Relaxed structures from a DFT study of N on O's site in amorphous In-Ga oxide (In:Ga = 3:1)

They can include metastable forms and reference structures, such as a clean host or a free molecule. Learned potentials proposed many of the starting structures, and made any amorphous part.

A periodic cell (Ga18In54NO107, charge -1), relaxed in r2SCAN:
180
Lattice="13.2113 0 0 0 13.2113 0 0 0 13.2113" pbc="T T T"
In 5.102 2.691 0.064
O 1.768 12.102 0.134
In 6.257 7.652 0.218
O 12.385 11.525 0.23
O 11.659 1.14 0.408
O 1.045 1.467 0.613
O 3.066 3.643 0.589
O 9.574 3.624 0.637
O 12.16 8.771 0.574
In 8.519 9.991 0.647
In 7.799 0.456 0.748
In 5.417 11.198 0.812
O 7.667 6.075 0.905
O 1.604 6.961 1.115
In 2.814 0.343 1.238
O 12.24 5.481 1.163
In 0.754 10.575 1.243
In 3.304 8.258 1.338
O 5.866 4.061 1.383
In 10.875 12.399 1.358
O 7.388 11.685 1.58
Ga 12.889 1.72 1.869
O 5.03 7.019 1.859
O 7.6 8.457 1.863
O 4.87 9.57 1.901
O 6.677 1.622 2.038
O 10.208 7.111 1.972
N 4.406 12.483 2.127
O 9.304 0.228 2.238
Ga 0.349 6.234 2.227
Ga 2.634 3.466 2.331
In 10.711 4.598 2.294
O 9.843 10.573 2.251
Ga 5.07 5.322 2.464
Ga 8.46 6.732 2.466
In 11.222 8.984 2.583
O 2.241 9.87 2.581
O 12.19 0.188 2.827
O 3.623 1.924 2.807
O 11.635 2.781 2.795
O 1.058 2.653 3.047
In 7.29 3.372 2.995
O 12.79 10.395 3.042
O 8.819 4.859 3.125
O 3.373 4.967 3.065
O 12.834 7.669 3.184
O 1.709 12.804 3.212
Ga 8.509 11.832 3.296
In 5.421 0.605 3.421
In 6.182 8.918 3.365
In 3.377 11.364 3.655
O 0.778 5.312 3.779
O 6.156 4.912 3.916
In 10.586 1.117 4.009
In 1.088 8.955 4.133
O 8.19 7.277 4.234
In 13.183 12.077 4.189
In 2.315 1.281 4.334
O 8.822 2.357 4.279
O 2.887 7.846 4.255
O 11.28 5.048 4.411
O 7.119 12.731 4.369
O 7.863 10.097 4.454
O 9.89 12.305 4.463
In 12.992 3.601 4.593
O 10.724 8.673 4.645
O 4.935 10.38 4.711
O 5.984 2.185 4.811
In 2.544 5.842 4.83
O 5.661 7.667 4.904
In 11.911 6.956 5.018
O 3.852 0.009 5.062
Ga 8.964 8.703 5.104
O 1.412 10.815 5.239
In 9.723 3.944 5.431
In 6.882 6.135 5.49
O 11.417 2.506 5.568
O 3.098 3.864 5.589
In 7.681 1.199 5.74
O 12.146 12.96 5.711
O 1.094 2.014 5.795
Ga 4.851 3.254 5.798
O 0.495 7.706 5.758
In 4.168 8.66 5.822
In 6.66 11.148 5.918
O 8.72 5.527 6.492
In 10.287 12.04 6.453
O 0.533 4.496 6.572
O 5.846 4.561 6.604
O 3.229 6.686 6.747
O 9.387 0.618 6.818
O 8.927 8.391 6.947
In 12.718 1.237 7.048
O 8.481 2.9 7
O 11.339 6.353 6.97
O 6.318 13.078 6.962
Ga 1.968 3.29 7.112
In 4.252 0.144 7.156
O 4.181 2.187 7.243
O 5.684 9.764 7.293
In 1.387 10.975 7.315
O 2.995 9.349 7.385
O 8.326 11.233 7.434
In 1.555 7.862 7.505
O 6.379 6.835 7.674
Ga 9.702 6.847 7.704
Ga 12.666 5.359 7.758
O 11.253 10.9 7.805
O 3.196 11.817 7.892
In 4.594 5.682 7.985
In 7.642 4.473 8.116
O 0.456 12.716 8.184
Ga 9.585 1.837 8.275
O 0.35 9.434 8.344
O 1.028 2.159 8.412
Ga 6.514 8.484 8.388
O 11.41 1.826 8.549
O 2.958 4.249 8.517
In 9.584 9.84 8.562
Ga 4.16 10.335 8.697
O 0.562 6.516 8.753
In 7.235 12.61 8.827
O 11.882 4.52 9.134
O 5.886 4.307 9.213
O 8.884 5.947 9.171
O 10.5 7.947 9.216
In 4.401 2.709 9.336
Ga 1.566 0.436 9.508
O 8.812 0.643 9.518
O 5.361 11.653 9.457
O 3.38 0.839 9.631
O 8.817 3.235 9.567
O 7.848 9.027 9.591
In 12.451 11.381 9.595
O 6.043 1.298 9.727
O 5.239 8.844 9.735
In 12.548 8.077 9.763
In 12.78 2.793 10.004
O 4.091 6.333 9.999
In 2.055 5.497 10.095
O 3.021 9.744 10.135
In 10.216 4.607 10.325
O 10.381 10.679 10.331
O 1.19 12.105 10.6
In 8.738 7.481 10.795
Ga 3.718 8.078 10.816
O 7.628 11.929 10.818
In 7.644 2.009 10.915
In 6.327 10.313 10.883
O 11.73 12.933 10.889
O 0.85 1.433 11.005
O 1.924 7.371 10.965
O 12.885 9.716 11.023
In 4.853 0.098 11.093
O 1.051 4.06 11.066
In 5.641 5.2 11.088
In 9.659 12.571 11.054
O 11.223 3.132 11.422
O 4.284 3.559 11.352
O 6.849 6.81 11.539
O 12.297 6.941 11.563
In 2.47 10.907 11.718
O 7.13 3.835 11.993
O 9.582 5.766 11.964
O 4.587 11.457 12.087
In 2.133 2.708 12.211
In 11.219 10.058 12.232
O 9.076 1.163 12.345
In 0.056 13.19 12.336
O 6.343 1.053 12.483
O 9.608 8.565 12.465
O 3.646 1.177 12.626
In 0.7 7.81 12.583
O 4.31 7.964 12.571
Ga 10.478 2.309 12.849
O 6.71 9.709 12.813
O 9.717 11.526 12.941
Ga 8.315 4.778 13.042
O 1.925 9.411 13.121
In 10.981 6.932 13.205

A periodic cell (Ga18In54NO107, charge -1), relaxed in HSE06:
180
Lattice="13.2113 0 0 0 13.2113 0 0 0 13.2113" pbc="T T T"
In 5.054 2.734 0.02
In 6.258 7.657 0.207
O 12.389 11.523 0.238
O 1.775 12.09 0.157
O 11.655 1.133 0.408
O 1.038 1.444 0.624
O 3.015 3.648 0.59
O 9.599 3.635 0.606
O 12.159 8.784 0.566
In 8.52 9.993 0.651
In 7.783 0.483 0.767
In 5.428 11.194 0.822
O 7.663 6.078 0.888
O 1.607 6.972 1.126
In 2.825 0.335 1.234
O 12.233 5.51 1.176
In 0.754 10.57 1.249
In 3.312 8.27 1.312
In 10.874 12.391 1.35
O 5.85 4.024 1.376
O 7.394 11.704 1.565
O 4.998 6.993 1.799
Ga 12.884 1.698 1.874
O 10.195 7.158 1.94
O 7.58 8.462 1.854
O 4.871 9.573 1.92
O 6.732 1.615 2.118
N 4.42 12.49 2.124
O 9.315 0.224 2.23
Ga 0.351 6.244 2.238
Ga 2.628 3.454 2.341
In 10.726 4.584 2.278
O 9.837 10.58 2.259
Ga 5.076 5.313 2.439
Ga 8.465 6.734 2.447
In 11.228 8.988 2.576
O 2.239 9.854 2.587
O 12.183 0.179 2.838
O 3.596 1.903 2.802
O 11.631 2.775 2.775
In 7.311 3.393 2.987
O 12.793 10.392 3.036
O 1.047 2.641 3.058
O 3.404 4.929 3.09
O 8.843 4.867 3.067
O 12.836 7.67 3.194
O 1.708 12.772 3.233
Ga 8.519 11.852 3.296
In 5.42 0.612 3.428
In 6.197 8.937 3.374
In 3.399 11.347 3.618
O 0.803 5.296 3.77
O 6.203 4.944 3.868
In 10.572 1.135 3.969
In 1.089 8.948 4.146
O 8.184 7.278 4.217
In 13.176 12.059 4.199
In 2.297 1.255 4.326
O 8.827 2.38 4.289
O 2.875 7.842 4.298
O 11.288 5.038 4.41
O 7.122 12.727 4.377
O 7.864 10.094 4.463
O 9.885 12.343 4.48
In 12.999 3.6 4.597
O 10.718 8.651 4.625
O 4.932 10.386 4.715
O 5.971 2.171 4.845
In 2.566 5.83 4.826
O 5.662 7.68 4.894
O 3.851 0.013 5.043
In 11.901 6.953 5.019
Ga 8.965 8.692 5.094
O 1.366 10.786 5.266
O 11.427 2.485 5.537
In 9.748 3.932 5.451
In 6.876 6.14 5.474
O 3.1 3.862 5.624
In 7.685 1.199 5.731
O 12.177 12.922 5.748
O 1.106 2.001 5.799
Ga 4.842 3.228 5.842
O 0.476 7.691 5.755
In 4.176 8.668 5.823
In 6.676 11.144 5.927
O 8.712 5.52 6.473
In 10.29 12.063 6.462
O 0.511 4.47 6.59
O 5.838 4.572 6.581
O 3.223 6.671 6.749
O 9.349 0.606 6.844
O 8.95 8.388 6.935
In 12.734 1.223 7.049
O 8.504 2.903 6.998
O 11.332 6.329 6.965
O 6.32 13.064 6.968
In 4.261 0.123 7.11
Ga 1.957 3.29 7.123
O 4.189 2.155 7.274
O 5.688 9.769 7.29
In 1.387 10.966 7.331
O 3.007 9.338 7.39
O 8.323 11.231 7.444
In 1.557 7.854 7.478
O 6.362 6.846 7.662
Ga 9.705 6.849 7.7
Ga 12.668 5.366 7.772
O 11.232 10.917 7.818
O 3.198 11.824 7.881
In 4.595 5.678 7.973
In 7.651 4.469 8.095
O 0.461 12.697 8.222
Ga 9.579 1.828 8.287
O 0.363 9.406 8.318
O 1.021 2.146 8.416
Ga 6.502 8.487 8.389
O 11.411 1.828 8.525
O 2.965 4.239 8.526
In 9.577 9.84 8.56
Ga 4.158 10.344 8.701
O 0.573 6.523 8.754
In 7.229 12.606 8.833
O 11.882 4.528 9.149
O 5.893 4.301 9.179
O 8.888 5.941 9.158
O 10.505 7.95 9.206
In 4.399 2.702 9.351
Ga 1.563 0.435 9.54
O 8.797 0.642 9.535
O 5.358 11.652 9.466
O 8.811 3.228 9.559
O 7.849 9.012 9.579
In 12.415 11.41 9.596
O 3.362 0.861 9.7
In 12.549 8.096 9.747
O 5.241 8.859 9.739
O 6.035 1.301 9.764
In 12.773 2.797 9.992
O 4.107 6.336 9.988
In 2.075 5.494 10.095
O 3.031 9.756 10.152
In 10.203 4.594 10.316
O 10.343 10.685 10.329
O 1.19 12.119 10.645
In 8.744 7.487 10.785
Ga 3.726 8.082 10.813
O 7.612 11.929 10.818
In 7.641 2.013 10.926
In 6.318 10.321 10.889
O 11.704 12.916 10.911
O 0.804 1.436 11.018
O 1.073 4.048 11.048
In 5.684 5.206 11.042
O 1.952 7.346 10.99
O 12.845 9.753 10.97
In 4.849 0.115 11.117
In 9.634 12.558 11.065
O 4.323 3.595 11.348
O 11.209 3.115 11.4
O 6.858 6.818 11.533
O 12.315 6.988 11.567
In 2.479 10.914 11.731
O 9.606 5.783 11.943
O 7.176 3.865 11.955
O 4.588 11.485 12.108
In 2.075 2.691 12.239
In 11.218 10.061 12.219
In 0.048 13.168 12.337
O 9.06 1.156 12.359
O 6.328 1.098 12.516
O 9.611 8.573 12.45
O 3.625 1.205 12.636
In 0.719 7.791 12.591
O 4.324 8.024 12.563
Ga 10.478 2.295 12.835
O 6.715 9.72 12.812
O 9.728 11.505 12.944
Ga 8.341 4.797 13.025
O 1.905 9.415 13.114
In 10.986 6.96 13.195
